Relaxed structures: P42/nmc ZrO2(100) on F-43m CdS(110)

4 cells of ZrO2(100) on 3 of CdS(110), with [010] along [1-1-2]; the film is strained by −0.2% and −2.4% in the plane and +0.8% along its normal. The learned potential PET-MAD placed the film on the substrate, for up to three pairs of terminations. DFT then relaxed up to 6 Å on each side of the interface, with the rest of the substrate held and the rest of the film rigid, and the same atoms of each slab alone.

The interface (33 Cd, 88 O, 33 S and 44 Zr atoms), relaxed in r2SCAN+rVV10:
198
Lattice="4.1451 5.862 0 -8.2902 5.862 0 0 0 56" pbc="T T F"
S -2.065 1.59 7.437
S -6.21 7.452 7.437
S -2.065 7.452 7.437
Cd 0.007 0.443 8.086
Cd -4.138 6.305 8.086
Cd 0.007 6.305 8.086
Cd -2.067 2.965 9.534
Cd 2.078 2.965 9.534
Cd -2.067 8.827 9.534
S -4.14 4.418 9.703
S 0.005 4.418 9.703
S -4.14 10.28 9.703
S -2.069 1.511 11.675
S -6.214 7.373 11.675
S -2.069 7.373 11.675
Cd 0.003 0.048 11.769
Cd -4.142 5.91 11.769
Cd 0.003 5.91 11.769
Cd -2.072 2.931 13.779
Cd 2.072 2.931 13.779
S -4.145 4.396 13.779
S 0 4.397 13.779
Cd -2.072 8.793 13.779
S -4.145 10.258 13.779
Cd 0 0 15.852
S -2.073 1.466 15.852
Cd -4.145 5.862 15.852
Cd 0 5.862 15.852
S -6.218 7.327 15.852
S -2.073 7.328 15.852
Cd -2.072 2.931 17.924
Cd 2.072 2.931 17.924
S -4.145 4.396 17.924
S 0 4.397 17.924
Cd -2.072 8.793 17.924
S -4.145 10.258 17.924
Cd 0 0 19.997
S -2.073 1.466 19.997
Cd -4.145 5.862 19.997
Cd 0 5.862 19.997
S -6.218 7.327 19.997
S -2.073 7.328 19.997
Cd -2.072 2.931 22.069
Cd 2.072 2.931 22.069
S -4.145 4.396 22.069
S 0 4.397 22.069
Cd -2.072 8.793 22.069
S -4.145 10.258 22.069
S -2.022 1.458 24.07
Cd -4.179 5.947 24.084
S -2.032 7.283 24.095
Cd 0.079 5.819 24.215
S -6.3 7.317 24.174
Cd -4.177 11.662 24.165
Cd -1.652 3.142 25.891
S -3.978 4.155 25.911
Cd -2.204 9.076 25.898
S -4.471 10.078 26.123
S 0.218 4.669 26.511
Cd -6.389 8.439 26.524
Cd -3.66 5.652 27.819
S -1.657 1.679 27.939
S -6.161 6.333 27.934
Cd 0.042 7.016 28.021
S -2.321 7.697 28
Cd -4.356 11.273 28.356
O -3.569 5.702 30.097
O 0.312 7.074 30.249
O -3.592 10.226 30.182
O 0.733 2.971 30.281
O -1.305 4.388 30.393
Zr -1.155 2.259 30.467
Zr -5.515 5.179 30.506
O 2.656 5.947 30.464
Zr -3.373 8.097 30.504
O -1.437 8.994 30.541
O -5.344 7.37 30.621
Zr 0.718 5.09 30.673
O -2.389 2.735 32.043
Zr -2.415 5.06 31.981
O -2.375 7.146 32.042
Zr -0.352 8.038 32.036
Zr -6.496 8.06 32.088
Zr -4.485 11.007 32.115
O -0.173 1.469 32.179
O 1.825 4.282 32.248
O -4.34 4.417 32.248
O -6.535 5.716 32.163
O -4.246 8.88 32.242
O -0.238 5.794 32.307
O -1.736 4.508 33.924
O 2.532 6.041 33.941
O -1.628 8.938 33.922
Zr -1.471 2.269 34.011
Zr -5.574 5.159 34.026
O -5.782 7.516 33.956
O 0.464 7.554 34.007
O -3.677 10.497 34.045
O 0.406 3.142 34.099
Zr 0.657 5.175 34.076
O -3.725 6.093 34.116
Zr -3.514 8.113 34.051
O -0.23 1.394 35.804
O -2.296 2.859 35.803
O -4.375 4.325 35.804
O 1.843 4.325 35.804
Zr -2.495 5.192 35.803
O -6.442 5.79 35.803
O -0.224 5.79 35.803
O -2.303 7.256 35.804
Zr -6.64 8.123 35.803
Zr -0.422 8.123 35.803
O -4.369 8.721 35.803
Zr -4.567 11.055 35.803
Zr -1.465 2.262 37.615
O 0.417 3.129 37.616
O -1.659 4.598 37.616
Zr -5.61 5.193 37.615
Zr 0.607 5.193 37.615
O -3.727 6.06 37.616
O 2.49 6.06 37.616
O -5.804 7.529 37.616
O 0.413 7.529 37.616
Zr -3.538 8.124 37.615
O -1.655 8.991 37.616
O -3.732 10.46 37.616
O -0.23 1.394 39.428
O -2.296 2.859 39.427
O -4.375 4.325 39.428
O 1.843 4.325 39.428
Zr -2.495 5.192 39.427
O -6.442 5.79 39.427
O -0.224 5.79 39.427
O -2.303 7.256 39.428
Zr -6.64 8.123 39.427
Zr -0.422 8.123 39.427
O -4.369 8.721 39.427
Zr -4.567 11.055 39.427
Zr -1.465 2.262 41.239
O 0.417 3.129 41.24
O -1.659 4.598 41.239
Zr -5.61 5.193 41.239
Zr 0.607 5.193 41.239
O -3.727 6.06 41.24
O 2.49 6.06 41.24
O -5.804 7.529 41.239
O 0.413 7.529 41.239
Zr -3.538 8.124 41.239
O -1.655 8.991 41.24
O -3.732 10.46 41.239
O -0.23 1.394 43.051
O -2.296 2.859 43.05
O -4.375 4.325 43.051
O 1.843 4.325 43.051
Zr -2.495 5.192 43.05
O -6.442 5.79 43.05
O -0.224 5.79 43.05
O -2.303 7.256 43.051
Zr -6.64 8.123 43.05
Zr -0.422 8.123 43.05
O -4.369 8.721 43.05
Zr -4.567 11.055 43.05
Zr -1.424 2.235 44.763
O 0.403 3.144 44.771
Zr -5.569 5.166 44.763
Zr 0.649 5.166 44.763
O -3.742 6.075 44.771
O 2.475 6.075 44.771
Zr -3.496 8.097 44.763
O -1.67 9.006 44.771
O -1.665 4.613 44.894
O -5.81 7.544 44.894
O 0.408 7.544 44.894
O -3.737 10.475 44.894
O -0.087 1.294 46.7
O -2.172 2.77 46.678
O -4.232 4.225 46.7
O 1.986 4.225 46.7
O -6.317 5.701 46.678
O -0.1 5.701 46.678
O -2.159 7.156 46.7
O -4.245 8.632 46.678
Zr -2.23 5.007 46.928
Zr -6.375 7.938 46.928
Zr -0.157 7.938 46.928
Zr -4.303 10.869 46.928
Zr -1.163 2.057 48.259
Zr -5.309 4.988 48.259
Zr 0.909 4.988 48.259
Zr -3.236 7.919 48.259
O -1.193 4.276 48.523
O -5.338 7.207 48.523
O 0.88 7.207 48.523
O -3.265 10.138 48.523
O 0.79 2.873 48.576
O -3.355 5.804 48.576
O 2.863 5.804 48.576
O -1.282 8.735 48.576

The strained slab of P42/nmc ZrO2(100) alone (88 O and 44 Zr atoms), relaxed in r2SCAN+rVV10:
132
Lattice="4.1451 5.862 0 -8.2902 5.862 0 0 0 32" pbc="T T F"
O 0.803 2.862 6.864
O -1.183 4.27 6.915
O -3.342 5.793 6.864
O 2.877 5.795 6.864
O -5.328 7.202 6.914
O 0.888 7.199 6.914
O -1.268 8.726 6.864
O -3.257 10.13 6.915
Zr -1.16 2.053 7.169
Zr -5.305 4.984 7.169
Zr 0.911 4.986 7.169
Zr -3.234 7.916 7.169
Zr -2.229 5.008 8.505
Zr -6.374 7.939 8.504
Zr -0.157 7.939 8.505
Zr -4.302 10.87 8.505
O -0.093 1.299 8.738
O -2.181 2.776 8.742
O -4.238 4.229 8.738
O 1.979 4.23 8.736
O -6.326 5.707 8.742
O -0.109 5.707 8.743
O -2.166 7.161 8.736
O -4.254 8.638 8.743
O -1.65 4.599 10.532
O -5.795 7.53 10.532
O 0.423 7.531 10.532
O -3.722 10.462 10.532
O 0.42 3.133 10.649
O -3.725 6.063 10.648
O 2.493 6.063 10.649
O -1.653 8.994 10.649
Zr -1.414 2.23 10.653
Zr -5.559 5.161 10.653
Zr 0.659 5.161 10.654
Zr -3.486 8.092 10.654
O -0.223 1.389 12.376
O -2.289 2.854 12.375
O -4.368 4.32 12.376
O 1.85 4.32 12.376
Zr -2.487 5.188 12.374
O -6.434 5.785 12.375
O -0.217 5.785 12.375
O -2.295 7.251 12.376
Zr -6.633 8.119 12.374
Zr -0.415 8.119 12.374
O -4.362 8.716 12.375
Zr -4.56 11.05 12.374
Zr -1.458 2.257 14.186
O 0.425 3.124 14.187
O -1.652 4.593 14.187
Zr -5.603 5.188 14.186
Zr 0.614 5.188 14.186
O -3.72 6.055 14.187
O 2.497 6.055 14.187
O -5.797 7.524 14.187
O 0.42 7.524 14.187
Zr -3.531 8.119 14.186
O -1.648 8.986 14.187
O -3.725 10.455 14.187
O -0.223 1.389 15.999
O -2.289 2.854 15.998
O -4.368 4.32 15.999
O 1.85 4.32 15.999
Zr -2.487 5.188 15.998
O -6.434 5.785 15.998
O -0.217 5.785 15.998
O -2.295 7.251 15.999
Zr -6.633 8.119 15.998
Zr -0.415 8.119 15.998
O -4.362 8.716 15.998
Zr -4.56 11.05 15.998
Zr -1.458 2.257 17.81
O 0.425 3.124 17.811
O -1.652 4.593 17.811
Zr -5.603 5.188 17.81
Zr 0.614 5.188 17.81
O -3.72 6.055 17.811
O 2.497 6.055 17.811
O -5.797 7.524 17.811
O 0.42 7.524 17.811
Zr -3.531 8.119 17.81
O -1.648 8.986 17.811
O -3.725 10.455 17.811
O -0.223 1.389 19.622
O -2.289 2.854 19.622
O -4.368 4.32 19.622
O 1.85 4.32 19.622
Zr -2.487 5.188 19.621
O -6.434 5.785 19.622
O -0.217 5.785 19.622
O -2.295 7.251 19.622
Zr -6.633 8.119 19.621
Zr -0.415 8.119 19.621
O -4.362 8.716 19.622
Zr -4.56 11.05 19.621
Zr -1.416 2.23 21.334
O 0.41 3.139 21.343
Zr -5.561 5.161 21.334
Zr 0.656 5.161 21.334
O -3.735 6.07 21.343
O 2.483 6.07 21.343
Zr -3.489 8.092 21.334
O -1.662 9.001 21.343
O -1.657 4.608 21.465
O -5.802 7.539 21.465
O 0.415 7.539 21.465
O -3.73 10.47 21.465
O -2.165 2.765 23.249
O -6.31 5.696 23.249
O -0.092 5.696 23.249
O -4.237 8.627 23.249
O -0.08 1.289 23.271
O -4.225 4.22 23.271
O 1.993 4.22 23.271
O -2.152 7.151 23.271
Zr -2.223 5.003 23.5
Zr -6.368 7.934 23.5
Zr -0.15 7.934 23.5
Zr -4.295 10.864 23.5
Zr -1.156 2.052 24.83
Zr -5.301 4.983 24.83
Zr 0.916 4.983 24.83
Zr -3.229 7.914 24.83
O 0.798 2.868 25.147
O -1.185 4.271 25.094
O -3.348 5.799 25.147
O 2.87 5.799 25.147
O -5.33 7.202 25.094
O 0.887 7.202 25.094
O -1.275 8.73 25.147
O -3.258 10.133 25.094
